Relaxed point defects in CdBeTe2 (I-42d)

Each is one defect in a periodic cell, named by the atoms that it adds and removes. Nearby atoms may have rearranged, and its site needn't be the most stable one. Unless it was free, the lattice is the bulk crystal's, which may come from another functional.

One Te vacancy (Be16Cd16Te31), relaxed in r2SCAN+rVV10:
63
Lattice="-12.2826 0 0 0 -12.2826 0 18.4239 18.4239 11.7734" pbc="T T T"
Be -9.273 -3.031 0.006
Be -3.043 -3.017 0.024
Cd -6.103 0.038 0.032
Cd -0.072 -6.133 0.067
Cd 0.379 0.526 0.522
Te -1.774 -1.433 1.41
Te -1.774 -7.779 1.533
Te -7.989 -7.707 1.465
Te -4.266 -4.606 1.472
Te 1.83 -4.606 1.472
Te -7.989 -1.505 1.478
Te -4.248 1.535 1.472
Cd 0.379 2.544 2.421
Be -3.043 -6.195 2.92
Be 3.009 -6.181 2.937
Cd -0.072 -3.079 2.876
Cd -6.103 3.032 2.912
Cd -6.113 -3.085 2.962
Be -3.016 -0.021 2.967
Be 3.282 -0.331 3.271
Te 1.439 4.729 4.221
Te -1.537 -4.941 4.401
Te 4.576 -4.941 4.384
Te -4.605 -1.206 4.432
Te -1.472 1.265 4.367
Te -4.621 4.902 4.398
Te 1.478 -1.277 4.451
Te 4.594 1.259 4.458
Cd -3.042 3.053 5.831
Be 0.002 6.041 5.801
Cd -3.068 -3.084 5.865
Be -0.04 0.038 5.905
Be 6.163 0.026 5.936
Cd 3 3.129 5.902
Be 6.122 6.134 5.868
Cd 3.075 9.169 5.914
Te 1.23 7.599 7.32
Te 7.356 7.673 7.329
Te 1.214 1.539 7.388
Te 7.371 1.613 7.396
Te 4.895 4.615 7.358
Te 11.036 4.597 7.359
Te 11.044 10.74 7.358
Te 4.903 10.754 7.359
Be 12.263 3.078 8.849
Cd 9.141 6.083 8.815
Be 6.101 9.174 8.812
Be 12.305 9.186 8.781
Cd 9.217 12.326 8.803
Be 6.143 3.171 8.915
Cd 3.099 6.159 8.886
Cd 3.074 12.296 8.852
Te 13.803 4.31 10.319
Te 4.67 7.947 10.349
Te 10.735 7.953 10.259
Te 13.819 10.418 10.285
Te 7.62 10.489 10.266
Te 4.604 14.153 10.316
Te 10.717 14.153 10.333
Te 7.581 4.482 10.496
Be 9.424 9.543 11.445
Be 15.408 9.233 11.75
Cd 12.311 12.297 11.754
